Relaxed point defects in Ba3Y2O6 (I4/mmm)

Each is one defect in a periodic cell, named by the atoms that it adds and removes. Nearby atoms may have rearranged, and its site needn't be the most stable one. Unless it was free, the lattice is the bulk crystal's, which may come from another functional.

Zn in place of one Y atom (Ba15O30Y9Zn, charge -1), relaxed in r2SCAN:
55
Lattice="8.748 -4.374 0 -4.374 -8.748 0 -2.187 -2.187 -10.7375" pbc="T T T"
Ba -2.233 -10.934 -10.729
O 0.009 -6.558 -9.262
O 2.172 -13.091 -9.128
O 4.373 -6.57 -9.094
O 4.399 -10.928 -8.978
O -2.173 -4.378 -9.012
O -4.387 -10.948 -8.861
O -2.205 -8.776 -8.867
O 2.188 -8.765 -8.939
O 2.224 -4.345 -8.914
Y -4.422 -8.741 -8.572
Y 4.394 -8.734 -8.598
Y 0.016 -4.415 -8.614
Y 0.032 -13.147 -8.526
Y -0.001 -8.691 -8.549
O 0.004 -10.917 -8.411
Ba -2.258 -10.94 -6.87
Ba 2.252 -10.92 -6.796
Ba 6.552 -6.586 -6.773
Ba -2.152 -6.516 -6.792
Ba 2.215 -6.564 -6.742
O -4.628 -8.685 -6.468
O 4.474 -8.723 -6.488
O -0.002 -8.262 -6.493
O 0.02 -4.485 -6.493
O 4.476 -4.758 -6.435
O 1.91 -10.801 -4.261
O -2.222 -10.589 -4.321
O -2.087 -6.455 -4.259
O 2.268 -6.946 -4.228
O 6.614 -6.629 -4.21
Ba -0.003 -8.714 -4.002
Ba -4.495 -8.9 -3.861
Ba 4.527 -8.613 -3.877
Ba -0.171 -4.288 -3.85
Ba 4.566 -4.539 -3.835
Y 2.16 -10.897 -2.162
Y -2.193 -6.558 -2.166
Y 2.211 -6.599 -2.161
Zn 6.589 -6.58 -2.19
Y 2.19 -2.171 -2.23
O 2.201 -4.385 -2.117
O 4.36 -10.913 -1.896
O 6.58 -4.391 -1.944
O -0.034 -2.195 -1.867
O 4.452 -6.558 -1.847
O -2.186 -4.338 -1.813
O -0.024 -10.938 -1.658
O -2.186 -8.737 -1.661
O 0.015 -6.561 -1.738
O 2.193 -8.75 -1.462
Ba 4.479 -8.69 -0.056
Ba 4.45 -4.418 -0.06
Ba 8.692 -4.416 -0.068
Ba -0.049 -4.316 -0.062

Zn in place of one Y atom (Ba15O30Y9Zn, charge +1), loosely relaxed in r2SCAN:
55
Lattice="8.748 -4.374 0 -4.374 -8.748 0 -2.187 -2.187 -10.7375" pbc="T T T"
Ba -2.222 -11.003 -10.695
Ba 2.216 -6.506 -10.675
Ba -2.292 -6.422 -10.711
Ba 2.089 -11.061 -10.536
O -2.213 -8.713 -9.308
O -0.067 -6.515 -9.128
O -4.398 -10.961 -9.014
O 2.105 -8.741 -9.038
O 4.367 -6.543 -9.042
O 2.165 -4.381 -9.013
O 4.342 -10.939 -8.878
O -2.229 -4.373 -8.918
O 2.181 -13.133 -8.738
O -0.049 -10.915 -8.739
Y -4.346 -8.78 -8.598
Y -0.077 -8.668 -8.614
Y 4.309 -8.721 -8.615
Y -0.024 -4.389 -8.556
Y -0.036 -13.134 -8.51
Ba -2.235 -10.983 -6.786
Ba 2.184 -10.817 -6.832
Ba -2.265 -6.582 -6.78
Ba 6.479 -6.56 -6.839
Ba 2.206 -6.547 -6.67
O -4.037 -8.844 -6.519
O 4.236 -8.637 -6.507
O -0.1 -8.476 -6.493
O 4.265 -4.541 -6.428
O 0.076 -4.378 -6.439
O 2.081 -10.719 -4.269
O -2.692 -6.575 -4.272
O 6.664 -6.499 -4.274
O -2.114 -10.855 -4.231
O 2.718 -6.564 -4.145
Ba -0.095 -8.884 -3.972
Ba -4.344 -8.793 -4.01
Ba 4.431 -8.646 -3.922
Ba 4.462 -4.436 -3.913
Ba -0.208 -4.12 -3.906
O -0.132 -6.439 -2.362
Zn 6.883 -6.178 -2.337
Y 2.185 -10.885 -2.161
Y -2.334 -6.636 -2.207
Y 1.958 -6.54 -2.206
Y 2.214 -2.227 -2.132
O 6.471 -4.35 -1.921
O 0.008 -2.199 -1.865
O -2.19 -8.759 -1.798
O -2.32 -4.389 -1.806
O 0.021 -10.888 -1.725
O 2.333 -4.458 -1.744
O 2.241 -8.631 -1.623
O 4.309 -10.959 -1.547
O 5.701 -7.496 -1.5
Ba 8.697 -4.431 -0.008

Zn in place of one Y atom (Ba15O30Y9Zn, atomic moments summing to 0.9 μB), loosely relaxed in r2SCAN:
55
Lattice="8.748 -4.374 0 -4.374 -8.748 0 -2.187 -2.187 -10.7375" pbc="T T T"
Ba -2.217 -10.932 -10.713
O 0.005 -6.551 -9.234
O 2.177 -13.104 -9.133
O 4.378 -6.57 -9.097
O 4.39 -10.932 -9.007
O 2.187 -8.757 -8.968
O -2.169 -4.378 -9.018
O -4.378 -10.944 -8.876
O -2.205 -8.767 -8.877
O 2.221 -4.351 -8.935
Y -4.416 -8.738 -8.566
Y 4.392 -8.738 -8.605
Y 0.018 -4.406 -8.603
Y 0.03 -13.149 -8.537
O 0.011 -10.918 -8.521
Y 0 -8.689 -8.548
Ba -2.229 -10.942 -6.874
Ba 2.246 -10.922 -6.789
Ba 6.548 -6.57 -6.76
Ba -2.146 -6.515 -6.779
Ba 2.202 -6.556 -6.738
O -4.631 -8.677 -6.465
O 4.453 -8.738 -6.493
O 0.003 -8.312 -6.481
O 0.021 -4.494 -6.486
O 4.463 -4.718 -6.444
O -2.227 -10.64 -4.303
O 1.917 -10.844 -4.243
O 2.272 -6.891 -4.212
O 6.608 -6.629 -4.2
O -2.086 -6.459 -4.234
Ba 0.001 -8.712 -3.984
Ba -4.476 -8.89 -3.885
Ba 4.513 -8.616 -3.897
Ba 4.546 -4.509 -3.87
Ba -0.156 -4.293 -3.875
Y 2.164 -10.905 -2.155
Y -2.194 -6.557 -2.152
Y 2.207 -6.582 -2.15
Zn 6.584 -6.575 -2.177
Y 2.192 -2.175 -2.214
O 2.203 -4.378 -2.05
O 4.359 -10.926 -1.874
O 4.517 -6.552 -1.873
O 6.586 -4.47 -1.945
O -0.097 -2.2 -1.883
O -2.196 -4.27 -1.836
O -0.025 -10.953 -1.68
O -2.189 -8.731 -1.691
O 0.019 -6.535 -1.743
O 2.198 -8.757 -1.535
Ba 4.438 -8.704 -0.001
Ba 4.428 -4.403 -0.014
Ba 8.715 -4.408 -0.021
Ba -0.037 -4.332 -0.018
